Relaxed structures from a DFT study of a Si dangling bond (backed by three O) near the interface of SiO2 on Si0.75Ge0.25(110) strained to Si

They can include metastable forms and reference structures, such as a clean host or a free molecule. Learned potentials proposed many of the starting structures, and made any amorphous part.

A periodic cell (Ge48H11O146Si256, charge -1), relaxed in HSE06:
461
Lattice="10.8886 11.5491 0 -10.8886 11.5491 0 -0.1192 0.8476 31.2664" pbc="T T T"
Si 1.509 4.09 0.557
Si -2.926 6.084 0.641
Si -9.394 11.872 0.639
Si 1.498 11.87 0.641
Si 7.931 13.715 0.649
Si 1.509 15.646 0.554
Si -2.926 17.638 0.64
Si 2.865 6.03 0.687
Si 1.476 7.899 0.655
Si -8.168 9.882 0.723
Si 2.732 9.882 0.719
Si -2.951 13.716 0.659
Si 2.856 17.595 0.678
Si 1.454 19.454 0.655
Si 6.705 8.044 0.834
Si -2.829 9.941 0.817
Si 8.079 9.94 0.766
Si -7.988 13.751 0.796
Si 2.9 13.754 0.786
Si 6.684 15.689 0.849
Si -4.183 8.037 0.856
Si -4.261 11.776 0.874
Si 6.632 11.766 0.853
Si -4.199 15.689 0.854
Si -0.006 0.302 2.514
Si -1.397 2.204 2.468
Si 0.013 4.121 2.461
Si -1.395 6.026 2.47
Si 0.003 11.854 2.519
Si -1.388 13.755 2.473
Si 0.016 15.678 2.462
Si -1.399 17.578 2.472
Ge 0.018 7.952 2.571
Si -1.348 9.926 2.621
Ge 0.009 19.508 2.577
Si -1.364 21.476 2.606
Si 4.03 6.052 2.721
Si -6.906 9.907 2.708
Si 3.993 9.907 2.704
Si 4.022 17.598 2.714
Ge -5.501 7.997 2.806
Ge 5.401 7.999 2.799
Si -5.548 11.798 2.799
Si 5.354 11.796 2.788
Si -6.838 13.734 2.804
Si 4.053 13.728 2.795
Ge -5.482 15.677 2.826
Ge 5.402 15.677 2.822
Si 1.282 4.165 4.489
Si -2.688 6.047 4.497
Si -9.66 11.82 4.545
Si 1.236 11.819 4.549
Si -2.729 13.746 4.472
Si 8.157 13.745 4.469
Si 1.284 15.713 4.49
Si -2.687 17.597 4.5
Si 2.669 6.05 4.607
Si 1.3 7.945 4.614
Ge -8.249 9.905 4.648
Ge -2.703 9.906 4.603
Ge 2.646 9.904 4.643
Ge 8.186 9.908 4.598
Si -4.103 11.841 4.623
Si 6.784 11.84 4.622
Ge 2.611 13.75 4.647
Si 2.664 17.6 4.604
Si 1.295 19.495 4.614
Si -4.064 7.947 4.678
Si 6.825 7.949 4.678
Ge -8.284 13.75 4.651
Si -4.028 15.683 4.672
Si 6.858 15.683 4.668
Si -0.041 0.244 6.512
Ge -1.425 2.17 6.48
Ge -0.022 4.153 6.494
Si 4.081 6.045 6.504
Si -1.392 6.092 6.464
Si -0.027 7.981 6.55
Si -0.038 11.793 6.513
Ge -1.424 13.717 6.483
Ge -0.021 15.701 6.494
Si -1.392 17.641 6.466
Si 4.08 17.595 6.501
Si -5.456 7.973 6.573
Si 5.434 7.973 6.573
Si -6.805 9.901 6.567
Si -1.376 9.89 6.582
Si 4.085 9.9 6.567
Si -5.429 11.808 6.563
Si 5.459 11.808 6.561
Ge -6.813 13.758 6.592
Ge 4.076 13.758 6.591
Si -5.419 15.696 6.56
Si 5.469 15.697 6.557
Si -0.028 19.531 6.552
Si -1.378 21.439 6.578
Ge -2.767 6.066 8.42
Ge -2.767 17.614 8.421
Si 1.334 4.109 8.478
Ge 2.717 6.054 8.472
Si -4.142 8.01 8.524
Si 1.337 8 8.473
Si 6.746 8.011 8.525
Si -8.149 9.876 8.501
Si -2.744 9.9 8.496
Si 2.74 9.875 8.501
Si 8.145 9.9 8.494
Ge -9.543 11.818 8.47
Si -4.097 11.817 8.49
Ge 1.346 11.818 8.472
Si 6.791 11.817 8.487
Si -2.764 13.74 8.469
Si 8.124 13.741 8.466
Si -8.187 13.772 8.532
Si 2.702 13.773 8.531
Si -4.115 15.652 8.494
Si 1.334 15.658 8.479
Si 6.773 15.653 8.491
Ge 2.716 17.603 8.469
Si 1.337 19.55 8.474
Si -1.4 2.189 10.388
Si -0.011 4.086 10.405
Ge -1.342 6.065 10.392
Si 4.078 6.09 10.427
Si 0.019 8.025 10.427
Si -1.376 9.903 10.409
Ge -5.484 11.815 10.443
Si -0.036 11.821 10.436
Ge 5.404 11.815 10.44
Si -1.4 13.738 10.391
Si -0.012 15.635 10.405
Ge -1.343 17.615 10.393
Si 4.077 17.639 10.425
Si 0.019 19.574 10.427
Si -1.377 21.452 10.408
Si -0.036 23.371 10.434
Si -5.459 7.989 10.478
Si 5.43 7.989 10.479
Si -6.855 9.862 10.468
Si 4.034 9.862 10.468
Si -6.879 13.753 10.464
Si 4.009 13.753 10.463
Ge -5.473 15.675 10.458
Ge 5.415 15.676 10.455
Si 1.32 4.103 12.345
Ge 2.677 6.069 12.348
Si -2.755 13.744 12.317
Si 8.134 13.744 12.313
Si 1.319 15.652 12.345
Ge 2.676 17.619 12.346
Ge -2.751 6.057 12.379
Si -4.144 7.995 12.432
Si 1.308 8.025 12.401
Si 6.744 7.997 12.435
Si -8.18 9.903 12.414
Ge -2.725 9.902 12.384
Si 2.708 9.902 12.415
Ge 8.164 9.903 12.383
Si -9.544 11.806 12.351
Si -4.112 11.839 12.398
Si 1.345 11.806 12.353
Si 6.776 11.839 12.395
Si -8.211 13.737 12.39
Si 2.676 13.738 12.389
Si -4.104 15.645 12.409
Si 6.784 15.645 12.406
Ge -2.752 17.607 12.379
Si 1.307 19.575 12.401
Ge -1.364 2.219 14.241
Ge -1.364 13.768 14.246
Si 0.013 4.157 14.289
Si -1.353 6.068 14.3
Ge 4.103 6.07 14.326
Si -0.023 7.983 14.348
Si -5.468 11.828 14.318
Ge 0.02 11.782 14.344
Si 5.418 11.828 14.312
Si -6.83 13.723 14.293
Si 4.056 13.722 14.292
Si -5.462 15.623 14.322
Si 5.424 15.622 14.318
Si 0.011 15.707 14.289
Si -1.356 17.617 14.301
Ge 4.102 17.618 14.324
Si -0.025 19.533 14.348
Ge 0.02 23.332 14.34
Si -5.46 8.038 14.39
Si 5.429 8.039 14.394
Si -6.855 9.923 14.382
Si -1.4 9.865 14.372
Si 4.032 9.922 14.384
Si -1.402 21.415 14.372
Si 1.464 4.103 16.144
Si 1.462 15.651 16.143
Ge -2.81 6.059 16.186
Si -4.128 11.828 16.245
Si 6.756 11.827 16.237
Si -8.103 13.723 16.25
Si 2.781 13.722 16.248
Si 6.744 15.64 16.247
Ge -2.811 17.61 16.187
Si 2.734 6.039 16.262
Si -2.809 9.91 16.255
Si 8.078 9.91 16.255
Si -9.524 11.855 16.323
Si 1.361 11.851 16.33
Ge -2.683 13.746 16.267
Ge 8.203 13.744 16.259
Si -4.145 15.641 16.253
Si 2.73 17.588 16.259
Si -4.197 8.022 16.387
Ge 1.308 7.976 16.36
Si 6.688 8.023 16.394
Si -8.177 9.927 16.366
Si 2.716 9.927 16.374
Ge 1.304 19.524 16.359
Si -1.369 5.941 18.042
Si -1.367 17.491 18.04
Si 0.194 4.2 18.059
Si 0.197 15.75 18.062
Si -1.215 2.332 18.166
Si 4.043 5.987 18.2
Si -0.23 7.977 18.244
Si -1.477 9.978 18.164
Si -5.432 11.796 18.2
Si 5.459 11.8 18.196
Si -6.763 13.732 18.197
Si 4.122 13.731 18.192
Si -1.213 13.882 18.175
Si -5.434 15.658 18.223
Si 5.451 15.656 18.214
Si 4.042 17.534 18.193
Si -0.232 19.529 18.244
Si -1.475 21.533 18.162
Si -0.024 23.368 18.243
Si -0.027 11.817 18.255
Si -5.605 7.947 18.366
Si 5.287 7.947 18.382
Si -6.888 9.979 18.369
Si 4.005 9.981 18.381
O -2.286 5.501 19.34
O -2.283 17.052 19.339
H -7.688 13.721 19.368
H 3.2 13.722 19.365
O -2.24 14.308 19.39
O 8.643 14.307 19.375
O 1.046 4.341 19.476
O 3.109 5.968 19.549
O -4.454 11.728 19.522
O 6.455 11.753 19.5
O 1.054 15.892 19.475
O 3.117 17.518 19.548
O -2.357 10.122 19.552
O 8.549 10.147 19.552
O -10.025 11.592 19.607
O 0.857 11.591 19.62
O -4.487 15.648 19.575
O 6.397 15.651 19.566
O -7.758 10.292 19.743
O 3.129 10.299 19.75
O -4.806 7.682 19.8
O 6.084 7.673 19.809
Si -2.919 4.127 19.925
Si -2.913 15.682 19.933
Si 1.915 5.335 20.422
Si 1.923 16.885 20.422
Si 0.287 7.928 20.521
Si -3.463 10.866 20.458
Si 7.435 10.892 20.454
Si 0.285 19.476 20.523
Si -9.114 10.659 20.568
Si 1.776 10.661 20.581
O 1.021 6.553 20.986
O 1.089 9.258 20.975
O 1.029 18.104 20.984
O 1.089 20.807 20.969
H -1.03 7.962 21.182
O 6.646 9.735 21.248
H -1.028 19.506 21.188
Si -4.78 8.195 21.33
Si 6.126 8.211 21.336
O -4.236 9.717 21.289
O -2.622 4.137 21.481
O -2.811 11.9 21.51
O 8.075 11.932 21.501
O -2.611 15.699 21.49
O 2.5 4.515 21.667
O 2.512 16.067 21.666
O -8.935 11.465 21.941
O -6.255 8.229 22.007
O 4.659 8.232 22.026
O 1.947 11.467 21.955
O -3.897 7.222 22.294
O -3.856 18.798 22.283
O -7.813 13.651 22.558
O 3.063 13.657 22.575
O -5.944 15.515 22.566
O 4.951 15.501 22.574
Si -7.538 15.232 22.731
Si 3.355 15.234 22.738
Si -2.175 4.59 22.944
O -1.711 6.151 23.012
Si -3.191 12.382 23.007
Si 7.691 12.356 23.024
O -4.286 13.558 23.006
O 6.614 13.553 23.034
Si -2.169 16.166 22.953
O -1.706 17.718 23.032
Si -8.816 12.532 23.149
Si 2.073 12.528 23.169
O -0.944 3.696 23.445
Si -2.786 7.268 23.493
O -0.937 15.266 23.456
Si -2.778 18.852 23.514
O 0.7 1.687 23.631
Si -6.441 8.349 23.613
Si 4.494 8.349 23.639
O 0.693 13.234 23.642
Si 6.079 14.948 23.616
Si -4.812 14.96 23.596
O -2.468 8.861 23.659
O 7.008 11.103 23.71
O -2.439 20.422 23.718
O -3.535 4.383 23.81
O -3.869 11.156 23.775
O -1.863 12.823 23.78
O 9.036 12.792 23.777
O -3.532 15.923 23.812
O -7.668 9.306 23.981
O 3.27 9.321 23.991
Si -0.693 2.271 24.181
O 4.102 6.877 24.219
O -5.058 8.917 24.247
Si -0.688 13.842 24.185
O 4.098 18.432 24.22
O 2.93 4.037 24.259
O 5.88 8.874 24.274
O 2.933 15.612 24.262
Si -3.653 9.708 24.41
O -8.195 11.79 24.449
Si 7.26 9.731 24.505
O 2.688 11.797 24.472
O 0.8 21.655 24.822
H 0.464 9.182 24.869
O 0.851 10.057 24.86
H 0.325 20.834 24.941
Si -8.496 10.284 24.972
Si 2.449 10.281 25.002
O -5.555 14.813 25.034
O -3.052 6.85 25.054
O 5.332 14.849 25.052
O -3.061 18.378 25.059
Si -7 15.344 25.551
Si 3.887 15.361 25.559
O -0.763 2.54 25.782
Si 3.603 6.702 25.753
O -0.779 14.089 25.791
Si 3.596 18.261 25.755
O 1.994 6.943 25.853
O 1.998 18.525 25.873
O -3.289 9.932 25.965
O 7.613 10.008 26.02
O -0.596 7.151 26.141
O -0.598 18.708 26.146
O -1.813 4.882 26.334
O 3.992 5.225 26.296
Si -2.073 6.472 26.292
O -1.814 16.438 26.346
O 3.988 16.797 26.308
Si -2.08 18.034 26.298
O -8.01 10.036 26.502
O 2.94 10.038 26.522
H -4.204 12.265 26.484
O -7.628 14.23 26.519
O 3.229 14.261 26.519
O 4.357 7.819 26.603
O -6.52 7.854 26.584
Si 0.811 7.046 26.942
Si 6.703 11.213 26.935
Si -1.416 3.44 26.956
Si -4.108 10.898 26.991
Si -1.422 15.001 26.963
Si 0.801 18.604 26.955
O -5.569 10.28 27.186
Si -6.809 9.283 27.282
Si 4.149 9.272 27.309
O 5.423 10.164 27.301
O -2.753 7.034 27.643
O -2.748 14.362 27.653
O 8.151 14.379 27.656
O -2.746 18.579 27.656
O -9.488 12.859 27.827
O 1.38 12.873 27.825
O 0.892 5.8 27.94
O 0.999 8.337 27.877
O 0.885 17.337 27.925
O 1.005 19.879 27.908
Si -8.224 13.842 27.955
Si 2.655 13.849 27.955
O -0.378 3.606 28.19
O -0.4 15.154 28.21
O -3.392 10.886 28.438
O 7.459 10.957 28.466
O -1.012 12.039 28.58
O 9.89 12.05 28.57
O 2.198 3.65 28.711
O -1.195 9.441 28.746
O 2.179 15.197 28.725
O -1.204 21.011 28.717
Si 0.813 4.474 28.828
O -7.015 8.898 28.845
O -7.119 13.065 28.849
Si 0.799 16.026 28.834
O 3.818 8.83 28.855
O 3.749 13.071 28.852
O -3.495 4.966 28.967
Si -3.458 6.559 29.007
Si -10.341 12.129 28.987
Si 0.55 12.134 28.988
Si -3.414 14.918 29.021
Si 7.47 14.914 29.014
O -3.48 16.511 28.971
Si -3.455 18.112 29.015
O -4.964 7.154 29.096
Si 0.373 9.197 29.067
Si -1.949 10.824 29.108
Si 8.897 10.848 29.064
O -4.936 14.411 29.117
O 5.945 14.43 29.134
O -4.966 18.674 29.124
Si 0.342 20.76 29.074
O 1.119 10.629 29.157
O 1.128 22.175 29.168
Si -6.12 7.998 29.853
Si 4.753 7.975 29.854
Si -6.077 13.635 29.937
Si 4.807 13.632 29.928
O -2.576 7.005 30.307
O -2.567 14.466 30.341
O 8.327 14.485 30.337
O -2.563 18.542 30.314
O 0.567 4.845 30.385
O -10.202 12.893 30.415
O 0.664 12.88 30.423
O 0.555 16.409 30.388
O 0.505 8.515 30.525
O 0.475 20.075 30.534
O 3.789 6.953 30.678
O -2.055 10.919 30.711
O 8.893 10.916 30.7
O 3.778 18.548 30.659
O -5.369 12.475 30.81
O 5.494 12.475 30.817
O -5.376 9.001 30.876
O 5.478 8.983 30.889
H -7.327 10.753 30.865
H 3.562 10.755 30.851
O -6.893 14.607 30.938
O 3.99 14.613 30.93
H -5.301 16.567 31.014
H 5.579 16.585 31.011
